Relaxed structures: I4/mmm TiAl3(001) on R32 Ni3Se2(10-11)

5 cells of TiAl3(001) on 4 of Ni3Se2(10-11), with [2-10] along [1-10-1]; the film is strained by −1.2% and −2.4% in the plane and +0.7% along its normal. The learned potential PET-MAD placed the film on the substrate, for up to three pairs of terminations. DFT then relaxed up to 6 Å on each side of the interface, with the rest of the substrate held and the rest of the film rigid, and the same atoms of each slab alone.

The interface (45 Al, 36 Ni, 24 Se and 15 Ti atoms), relaxed in r2SCAN+rVV10:
120
Lattice="8.3799 0 0 -0.0966 8.3793 0 0 0 38.4" pbc="T T F"
Se 0.953 0.864 7.571
Se 5.143 0.864 7.571
Se 0.904 5.054 7.571
Se 5.095 5.054 7.571
Ni 0.007 2.937 7.881
Ni 4.197 2.937 7.881
Ni -0.041 7.127 7.881
Ni 4.149 7.127 7.881
Ni 3.053 0.894 8.718
Ni 7.243 0.894 8.718
Ni 3.005 5.084 8.718
Ni 7.194 5.084 8.718
Se 2.983 3.002 9.836
Se 7.173 3.002 9.836
Ni 0.927 4.16 9.811
Ni 5.117 4.16 9.811
Se 2.935 7.192 9.836
Se 7.125 7.192 9.836
Ni 0.879 8.35 9.811
Ni 5.069 8.35 9.811
Se 1.015 1.037 11.861
Se 5.205 1.037 11.861
Ni 4.098 3.101 11.89
Ni 8.288 3.101 11.89
Se 0.967 5.226 11.861
Se 5.157 5.226 11.861
Ni 4.049 7.29 11.89
Ni 8.239 7.29 11.89
Ni 3.093 0.988 12.931
Ni 7.283 0.988 12.931
Ni 3.045 5.178 12.931
Ni 7.235 5.178 12.931
Ni 0.923 8.328 13.918
Ni 5.08 8.334 13.931
Se 3.038 3.094 14.017
Se 7.211 3.071 14.016
Ni 0.93 4.169 13.979
Ni 5.151 4.18 14.012
Se 2.992 7.243 13.993
Se 7.166 7.258 14.009
Se 1.117 1.065 15.927
Se 5.139 1.043 16.007
Ni 4.138 7.285 16.03
Ni -0.051 7.398 16.031
Ni 4.173 3.119 16.112
Ni 8.31 3.093 16.082
Se 0.805 5.239 16.095
Se 5.248 5.174 16.215
Ni 2.973 5.209 16.887
Ni 7.188 0.942 16.979
Ni 3.069 1.134 17.373
Se 2.872 7.253 17.918
Se 7.162 7.229 18.057
Ni 5.127 0.078 18.293
Se 8.214 2.339 18.344
Ni 5.798 2.662 18.301
Se 3.21 3.376 18.275
Ni 0.754 4.443 18.296
Ni 6.513 5.015 18.265
Ni 0.946 0.072 18.392
Al 4.251 1.681 20.044
Ti 6.79 0.94 20.117
Ti 4.783 4.311 20.124
Ti 1.582 2.56 20.172
Al 7.328 3.658 20.249
Al 2.217 5.181 20.217
Ti 8.158 6.138 20.168
Al 5.579 6.835 20.183
Ti 3.096 7.699 20.243
Al 0.808 0.133 20.725
Al 5.723 2.65 22.33
Al 3.2 3.508 22.317
Al 4.95 0.143 22.359
Al 2.476 1.017 22.439
Al 8.237 1.86 22.407
Al 0.652 4.332 22.371
Al 6.519 5.17 22.371
Al 4.019 6.012 22.355
Al 1.511 6.799 22.445
Al 7.314 7.658 22.406
Ti 0.737 0.143 24.53
Al 6.587 0.978 24.509
Ti 4.071 1.826 24.494
Al 1.547 2.665 24.511
Ti 7.394 3.489 24.497
Al 4.874 4.333 24.5
Ti 2.357 5.171 24.508
Al 8.206 6.001 24.527
Ti 5.691 6.841 24.511
Al 3.177 7.682 24.531
Al 2.404 0.979 26.649
Al 5.737 2.655 26.649
Al 0.689 4.331 26.649
Al 4.022 6.007 26.649
Al 7.355 7.683 26.649
Al 4.927 0.142 26.655
Al 8.26 1.818 26.655
Al 3.213 3.494 26.655
Al 6.545 5.169 26.655
Al 1.498 6.845 26.655
Al 0.737 0.143 28.762
Ti 6.595 0.981 28.812
Al 4.069 1.819 28.762
Ti 1.548 2.656 28.812
Al 7.402 3.495 28.762
Ti 4.88 4.332 28.812
Al 2.355 5.17 28.762
Ti 8.213 6.008 28.812
Al 5.687 6.846 28.762
Ti 3.166 7.684 28.812
Al 4.925 0.145 30.884
Al 2.401 0.984 30.886
Al 8.258 1.821 30.884
Al 5.734 2.659 30.886
Al 3.21 3.497 30.884
Al 0.687 4.335 30.886
Al 6.543 5.173 30.884
Al 4.019 6.011 30.886
Al 1.496 6.849 30.884
Al 7.352 7.687 30.886

The strained slab of I4/mmm TiAl3(001) alone (45 Al and 15 Ti atoms), relaxed in r2SCAN+rVV10:
60
Lattice="8.3799 0 0 -0.0966 8.3793 0 0 0 24" pbc="T T F"
Al 0.731 0.126 6.572
Al 4.064 1.802 6.572
Al 7.396 3.478 6.572
Al 2.349 5.153 6.572
Al 5.682 6.829 6.572
Ti 6.587 0.964 6.71
Ti 1.54 2.64 6.71
Ti 4.873 4.316 6.71
Ti 8.205 5.991 6.71
Ti 3.158 7.667 6.71
Al 4.921 0.126 8.813
Al 2.398 0.964 8.812
Al 8.254 1.802 8.813
Al 5.73 2.64 8.812
Al 3.207 3.478 8.813
Al 0.683 4.315 8.812
Al 6.539 5.153 8.813
Al 4.016 5.991 8.812
Al 1.492 6.829 8.813
Al 7.348 7.667 8.812
Al 6.588 0.964 10.947
Al 1.54 2.639 10.947
Al 4.873 4.315 10.947
Al 8.206 5.991 10.947
Al 3.158 7.667 10.947
Ti 0.731 0.126 10.993
Ti 4.064 1.802 10.993
Ti 7.397 3.477 10.993
Ti 2.349 5.153 10.993
Ti 5.682 6.829 10.993
Al 4.921 0.126 13.124
Al 2.398 0.963 13.118
Al 8.254 1.802 13.124
Al 5.73 2.639 13.118
Al 3.206 3.477 13.124
Al 0.683 4.315 13.118
Al 6.539 5.153 13.124
Al 4.016 5.991 13.118
Al 1.492 6.829 13.124
Al 7.348 7.667 13.118
Al 0.731 0.127 15.231
Al 4.063 1.803 15.231
Al 7.396 3.478 15.231
Al 2.349 5.154 15.231
Al 5.681 6.83 15.231
Ti 6.589 0.964 15.281
Ti 1.542 2.64 15.281
Ti 4.874 4.316 15.281
Ti 8.207 5.992 15.281
Ti 3.159 7.668 15.281
Al 4.919 0.129 17.353
Al 2.395 0.967 17.355
Al 8.251 1.805 17.353
Al 5.728 2.643 17.355
Al 3.204 3.481 17.353
Al 0.681 4.319 17.355
Al 6.537 5.157 17.353
Al 4.013 5.995 17.355
Al 1.49 6.833 17.353
Al 7.346 7.671 17.355

The interface (45 Al, 36 Ni, 24 Se and 15 Ti atoms), relaxed in r2SCAN+rVV10:
120
Lattice="8.3799 0 0 -0.0966 8.3793 0 0 0 38.4" pbc="T T F"
Se 0.953 0.864 7.536
Se 5.143 0.864 7.536
Se 0.904 5.054 7.536
Se 5.095 5.054 7.536
Ni 0.007 2.937 7.845
Ni 4.197 2.937 7.845
Ni -0.041 7.127 7.845
Ni 4.149 7.127 7.845
Ni 3.053 0.894 8.682
Ni 7.243 0.894 8.682
Ni 3.005 5.084 8.682
Ni 7.194 5.084 8.682
Se 2.983 3.002 9.801
Se 7.173 3.002 9.801
Ni 0.927 4.16 9.775
Ni 5.117 4.16 9.775
Se 2.935 7.192 9.801
Se 7.125 7.192 9.801
Ni 0.879 8.35 9.775
Ni 5.069 8.35 9.775
Se 1.015 1.037 11.825
Se 5.205 1.037 11.825
Se 0.967 5.226 11.825
Se 5.157 5.226 11.825
Ni 4.098 3.101 11.854
Ni 8.288 3.101 11.854
Ni 4.049 7.29 11.854
Ni 8.239 7.29 11.854
Ni 3.093 0.988 12.896
Ni 7.283 0.988 12.896
Ni 3.045 5.178 12.896
Ni 7.235 5.178 12.896
Ni 0.943 4.139 13.901
Ni 5.14 4.172 13.929
Ni 5.083 8.336 13.926
Ni 0.896 8.367 13.93
Se 3.061 3.076 13.991
Se 7.213 3.071 13.953
Se 2.976 7.27 13.967
Se 7.198 7.272 13.98
Se 1.029 5.18 15.95
Se 5.261 0.972 15.995
Se 1.06 1.113 15.985
Se 5.181 5.358 15.951
Ni 4.305 3.11 16.088
Ni 8.309 3.13 16.06
Ni 0.015 7.323 16.064
Ni 4.038 7.347 16.098
Ni 7.402 5.246 17.124
Ni 3.188 5.233 17.167
Ni 3.248 1.003 17.263
Ni 7.508 1.085 17.344
Se 6.525 3.182 17.616
Se 2.317 7.299 17.762
Se 2.844 3.13 18.004
Se 7.003 7.324 18.05
Ni 0.371 3.425 18.553
Ni 5.296 5.106 18.595
Ni 4.489 7.589 18.747
Ni 1.171 0.937 18.832
Al 7.791 1.782 20.118
Al 6.979 4.265 20.147
Al 3.538 5.864 20.134
Al 2.85 0.085 20.188
Al 5.327 0.931 20.189
Al 4.434 3.458 20.177
Al 1.028 5.088 20.209
Al 0.147 7.55 20.16
Al 1.897 2.658 20.311
Al 6.033 6.66 20.331
Ti 1.114 0.891 22.208
Ti 6.124 2.556 22.199
Ti 4.358 7.598 22.241
Al 6.98 0.062 22.264
Al 3.623 1.749 22.294
Al 0.228 3.42 22.326
Ti 2.744 4.264 22.255
Ti 7.745 5.938 22.257
Al 1.871 6.758 22.266
Al 5.241 5.068 22.363
Al 2.785 0.064 24.4
Al 5.292 0.895 24.406
Al 7.798 1.725 24.407
Al 1.916 2.571 24.411
Al 4.424 3.403 24.419
Al 6.933 4.244 24.418
Al 1.053 5.09 24.415
Al 3.555 5.927 24.411
Al 6.063 6.772 24.413
Al 0.19 7.605 24.405
Ti 6.977 0.059 26.538
Ti 3.605 1.735 26.538
Ti 0.234 3.411 26.538
Ti 5.243 5.087 26.538
Ti 1.871 6.763 26.538
Al 1.101 0.895 26.598
Al 6.11 2.571 26.598
Al 2.739 4.247 26.598
Al 7.747 5.923 26.598
Al 4.376 7.599 26.598
Al 2.788 0.056 28.744
Al 5.293 0.897 28.748
Al 7.797 1.732 28.744
Al 1.922 2.573 28.748
Al 4.426 3.408 28.744
Al 6.93 4.249 28.748
Al 1.054 5.084 28.744
Al 3.559 5.925 28.748
Al 6.063 6.76 28.744
Al 0.188 7.601 28.748
Ti 1.103 0.897 30.819
Ti 6.111 2.573 30.819
Ti 2.74 4.249 30.819
Ti 7.749 5.924 30.819
Ti 4.377 7.6 30.819
Al 6.979 0.058 30.91
Al 3.607 1.733 30.91
Al 0.236 3.409 30.91
Al 5.245 5.085 30.91
Al 1.873 6.761 30.91

The strained slab of I4/mmm TiAl3(001) alone (45 Al and 15 Ti atoms), relaxed in r2SCAN+rVV10:
60
Lattice="8.3799 0 0 -0.0966 8.3793 0 0 0 24" pbc="T T F"
Al 2.788 0.052 6.665
Al 5.293 0.888 6.665
Al 7.796 1.727 6.665
Al 1.921 2.564 6.665
Al 4.425 3.403 6.665
Al 6.93 4.24 6.665
Al 1.054 5.079 6.665
Al 3.559 5.916 6.665
Al 6.062 6.755 6.665
Al 0.187 7.592 6.665
Ti 1.102 0.889 8.692
Ti 6.111 2.565 8.692
Ti 2.74 4.241 8.692
Ti 7.748 5.917 8.692
Ti 4.377 7.592 8.692
Al 6.978 0.051 8.776
Al 3.607 1.727 8.776
Al 0.235 3.403 8.776
Al 5.244 5.079 8.776
Al 1.873 6.755 8.776
Al 2.789 0.052 10.866
Al 5.292 0.89 10.863
Al 7.797 1.728 10.866
Al 1.921 2.566 10.863
Al 4.426 3.404 10.866
Al 6.93 4.241 10.863
Al 1.055 5.08 10.866
Al 3.558 5.917 10.863
Al 6.064 6.756 10.866
Al 0.187 7.593 10.863
Ti 6.979 0.054 12.986
Al 1.103 0.89 13.047
Ti 3.608 1.73 12.986
Al 6.112 2.566 13.047
Ti 0.236 3.405 12.986
Al 2.741 4.241 13.047
Ti 5.245 5.081 12.986
Al 7.749 5.917 13.047
Ti 1.874 6.757 12.986
Al 4.378 7.593 13.047
Al 2.791 0.05 15.192
Al 5.295 0.891 15.197
Al 7.799 1.726 15.192
Al 1.924 2.567 15.197
Al 4.428 3.402 15.192
Al 6.933 4.243 15.197
Al 1.057 5.078 15.192
Al 3.561 5.919 15.197
Al 6.065 6.754 15.192
Al 0.19 7.595 15.197
Ti 1.105 0.891 17.267
Ti 6.114 2.567 17.267
Ti 2.742 4.243 17.267
Ti 7.751 5.919 17.267
Ti 4.38 7.595 17.267
Al 6.981 0.052 17.358
Al 3.61 1.728 17.358
Al 0.238 3.404 17.358
Al 5.247 5.08 17.358
Al 1.876 6.755 17.358
